Relaxed structures: Im-3m Mo(111) on P63/mmc Pt2Si3(0001)

3 cells of Mo(111) on 4 of Pt2Si3(0001), with [11-2] along [11-20]; the film is strained by +1.2% and +1.2% in the plane and −0.7% along its normal. The learned potential PET-MAD placed the film on the substrate, for up to three pairs of terminations. DFT then relaxed up to 6 Å on each side of the interface, with the rest of the substrate held and the rest of the film rigid, and the same atoms of each slab alone.

The interface (Mo39Pt16Si24), relaxed in r2SCAN+rVV10:
79
Lattice="7.8052 0 0 -3.9026 6.7595 0 0 0 35.84" pbc="T T F"
Si 1.959 1.148 6.958
Si 5.862 1.148 6.958
Si 0.008 4.528 6.958
Si 3.911 4.528 6.958
Pt 0.008 2.274 7.635
Pt 3.911 2.274 7.635
Pt -1.943 5.654 7.635
Pt 1.96 5.654 7.635
Si 0.005 0.016 8.881
Si 3.907 0.016 8.881
Si -1.946 3.395 8.881
Si 1.956 3.395 8.881
Pt -0.009 2.253 10.352
Pt 3.894 2.253 10.352
Pt -1.96 5.633 10.352
Pt 1.943 5.633 10.352
Si 1.944 1.127 11.216
Si 5.847 1.127 11.216
Si -0.007 4.507 11.216
Si 3.895 4.507 11.216
Si 2.015 5.608 12.729
Si 0.056 2.119 12.796
Si 4.036 2.251 12.764
Si -1.973 5.707 12.785
Pt -0.015 4.451 13.465
Pt 5.955 0.996 13.725
Pt 3.958 4.505 13.694
Pt 2.137 1.163 13.802
Si 1.839 3.497 14.497
Si -1.889 3.402 14.85
Si 0.056 6.556 14.771
Si 3.307 6.572 15.546
Si 3.094 2.018 15.956
Pt -0.059 4.484 16.148
Pt 5.313 1.307 16.385
Pt 2.84 4.383 16.463
Pt 1.392 0.516 16.55
Si 0.385 2.274 17.701
Si 0.526 6.385 17.771
Si 4.684 4.427 17.859
Mo 3.166 6.606 18.346
Mo 3.203 2.1 18.411
Mo -0.78 4.357 18.59
Mo 5.754 2.083 19.198
Mo 1.919 4.351 19.219
Mo -2.046 6.633 19.256
Mo 0.566 2.101 20.231
Mo 4.431 4.363 20.313
Mo 0.56 6.603 20.259
Mo 3.164 2.099 21.084
Mo -0.746 4.35 21.134
Mo 3.155 6.624 21.067
Mo 5.761 2.096 21.989
Mo 1.856 4.356 21.989
Mo -2.047 6.618 21.997
Mo 0.562 2.103 22.868
Mo 4.452 4.358 22.886
Mo 0.56 6.609 22.875
Mo 3.156 2.101 23.764
Mo -0.747 4.354 23.764
Mo 3.156 6.608 23.764
Mo 5.759 2.101 24.714
Mo 1.856 4.354 24.714
Mo -2.046 6.607 24.714
Mo 0.556 2.101 25.605
Mo 4.459 4.354 25.605
Mo 0.556 6.607 25.605
Mo 3.158 2.099 26.487
Mo -0.745 4.352 26.487
Mo 3.158 6.605 26.487
Mo 5.759 2.099 27.479
Mo 1.856 4.352 27.479
Mo -2.047 6.605 27.479
Mo 0.555 2.1 28.176
Mo 4.458 4.354 28.176
Mo 0.555 6.607 28.176
Mo 3.158 2.096 28.898
Mo -0.745 4.35 28.898
Mo 3.158 6.603 28.898

The strained slab of Im-3m Mo(111) alone (Mo39), relaxed in r2SCAN+rVV10:
39
Lattice="7.8052 0 0 -3.9026 6.7595 0 0 0 24" pbc="T T F"
Mo 3.196 2.09 6.865
Mo -0.706 4.343 6.865
Mo 3.196 6.596 6.865
Mo 5.802 2.097 7.593
Mo 1.899 4.351 7.593
Mo -2.003 6.604 7.593
Mo 0.598 2.097 8.299
Mo 4.501 4.35 8.299
Mo 0.598 6.603 8.299
Mo 3.201 2.099 9.293
Mo -0.701 4.352 9.293
Mo 3.201 6.606 9.293
Mo 5.803 2.098 10.179
Mo 1.9 4.351 10.179
Mo -2.003 6.604 10.179
Mo 0.6 2.1 11.086
Mo 4.503 4.353 11.086
Mo 0.6 6.606 11.086
Mo 3.199 2.097 11.987
Mo -0.704 4.35 11.987
Mo 3.199 6.604 11.987
Mo 5.802 2.096 12.937
Mo 1.899 4.35 12.937
Mo -2.003 6.603 12.937
Mo 0.599 2.096 13.828
Mo 4.502 4.35 13.828
Mo 0.599 6.603 13.828
Mo 3.201 2.095 14.711
Mo -0.701 4.348 14.711
Mo 3.201 6.601 14.711
Mo 5.802 2.095 15.702
Mo 1.899 4.348 15.702
Mo -2.003 6.601 15.702
Mo 0.599 2.096 16.4
Mo 4.501 4.349 16.4
Mo 0.599 6.603 16.4
Mo 3.201 2.092 17.121
Mo -0.702 4.346 17.121
Mo 3.201 6.599 17.121

The interface (Mo39Pt16Si24), relaxed in r2SCAN+rVV10:
79
Lattice="7.8052 0 0 -3.9026 6.7595 0 0 0 35.84" pbc="T T F"
Pt 1.941 1.131 6.907
Pt 5.843 1.131 6.907
Pt -0.01 4.511 6.907
Pt 3.892 4.511 6.907
Si -0.011 2.257 7.504
Si 3.892 2.257 7.504
Si -1.962 5.636 7.504
Si 1.94 5.636 7.504
Si 1.944 1.134 9.239
Si 5.846 1.134 9.239
Si -0.008 4.514 9.239
Si 3.895 4.514 9.239
Pt -0.008 2.261 9.986
Pt 3.895 2.261 9.986
Pt -1.959 5.641 9.986
Pt 1.944 5.641 9.986
Si 3.897 0.006 11.346
Si 7.799 0.006 11.346
Si 1.945 3.386 11.346
Si 5.848 3.386 11.346
Pt -0.017 2.269 12.731
Pt 3.924 2.25 12.68
Pt -1.877 5.629 12.732
Pt 1.957 5.579 12.734
Si 1.956 1.147 13.543
Si 3.954 4.502 13.547
Si 5.845 1.091 13.555
Si 0.019 4.491 13.712
Si 3.904 2.26 15.135
Si -0.023 2.339 15.189
Si -1.842 5.599 15.192
Si 1.873 5.556 15.2
Pt 1.897 1.133 15.916
Pt 5.866 1.068 15.931
Pt 3.948 4.56 15.919
Pt -0.01 4.487 16.355
Si 0.012 0.004 17.056
Si 2.883 0.028 17.835
Si -1.412 2.483 17.831
Si 2.513 4.261 17.838
Mo 1.242 2.173 18.478
Mo -2.609 4.626 18.477
Mo 1.446 6.734 18.48
Mo 3.936 2.257 19.3
Mo 0.032 4.517 19.263
Mo 0.028 0 19.493
Mo 2.652 0.017 20.333
Mo -1.295 2.268 20.329
Mo 2.634 4.483 20.333
Mo 1.317 2.271 21.153
Mo -2.551 4.515 21.153
Mo 1.325 6.744 21.154
Mo 3.934 2.257 22.028
Mo 0.031 4.51 22.047
Mo 0.031 0.007 22.128
Mo 2.637 0.014 22.948
Mo -1.28 2.258 22.947
Mo 2.639 4.504 22.948
Mo 5.234 0.005 23.835
Mo 1.331 2.258 23.835
Mo -2.572 4.511 23.835
Mo 0.031 0.004 24.785
Mo 3.934 2.257 24.785
Mo 0.031 4.51 24.785
Mo 2.634 0.004 25.676
Mo -1.269 2.257 25.676
Mo 2.634 4.51 25.676
Mo 5.236 0.002 26.558
Mo 1.333 2.255 26.558
Mo -2.569 4.509 26.558
Mo 0.031 0.002 27.55
Mo 3.934 2.256 27.55
Mo 0.031 4.509 27.55
Mo 2.633 0.004 28.247
Mo -1.27 2.257 28.247
Mo 2.633 4.51 28.247
Mo 5.235 0 28.969
Mo 1.333 2.253 28.969
Mo -2.57 4.506 28.969

The interface (Mo39Pt16Si24), relaxed in r2SCAN+rVV10:
79
Lattice="7.8052 0 0 -3.9026 6.7595 0 0 0 35.84" pbc="T T F"
Si 3.896 0.005 6.98
Si 7.799 0.005 6.98
Si 1.945 3.385 6.98
Si 5.848 3.385 6.98
Pt -0.006 2.259 7.772
Pt 3.896 2.259 7.772
Pt -1.958 5.638 7.772
Pt 1.945 5.638 7.772
Si 1.945 1.131 8.72
Si 5.848 1.131 8.72
Si -0.006 4.511 8.72
Si 3.897 4.511 8.72
Si 0.002 2.251 10.272
Si 3.905 2.251 10.272
Si -1.949 5.631 10.272
Si 1.953 5.631 10.272
Pt 1.954 1.125 11.123
Pt 5.856 1.125 11.123
Pt 0.002 4.504 11.123
Pt 3.905 4.504 11.123
Si 2.02 3.333 12.398
Si -1.934 3.444 12.423
Si 3.826 6.708 12.38
Si -0.02 6.742 12.472
Pt 1.82 0.737 13.797
Pt 5.572 1.343 13.797
Pt 0.327 4.554 13.802
Pt 3.919 4.465 13.914
Si -0.027 2.218 14.434
Si 3.505 2.247 14.786
Si -1.794 5.267 14.806
Si 2.164 5.899 14.761
Si 1.687 0.735 16.127
Si 5.625 1.472 16.128
Si 0.463 4.504 16.142
Si 3.91 4.468 16.461
Pt -0.027 2.248 16.829
Pt 2.99 2.371 17.198
Pt -1.624 4.751 17.21
Pt 2.492 6.272 17.181
Mo 1.209 0.117 18.498
Mo 5.344 2.178 18.506
Mo 1.164 4.338 18.529
Mo -0.029 6.723 19.125
Mo 3.881 4.465 19.17
Mo -0.026 2.212 19.471
Mo 2.604 2.201 20.117
Mo -1.333 4.499 20.122
Mo 2.554 6.702 20.112
Mo 5.168 2.214 21.041
Mo 1.28 4.478 21.047
Mo -2.617 6.714 21.037
Mo 3.879 4.469 21.903
Mo -0.023 6.723 21.883
Mo -0.026 2.214 22.015
Mo 2.589 2.217 22.823
Mo -1.332 4.479 22.823
Mo 2.572 6.711 22.822
Mo 5.178 2.216 23.705
Mo 1.276 4.469 23.705
Mo -2.627 6.722 23.705
Mo -0.024 2.215 24.655
Mo 3.878 4.468 24.655
Mo -0.024 6.721 24.655
Mo 2.579 2.215 25.546
Mo -1.324 4.468 25.546
Mo 2.578 6.721 25.546
Mo 5.18 2.213 26.428
Mo 1.278 4.466 26.428
Mo -2.625 6.719 26.428
Mo -0.024 2.213 27.42
Mo 3.878 4.466 27.42
Mo -0.024 6.719 27.42
Mo 2.578 2.215 28.117
Mo -1.325 4.468 28.117
Mo 2.578 6.721 28.117
Mo 5.18 2.211 28.839
Mo 1.277 4.464 28.839
Mo -2.625 6.717 28.839
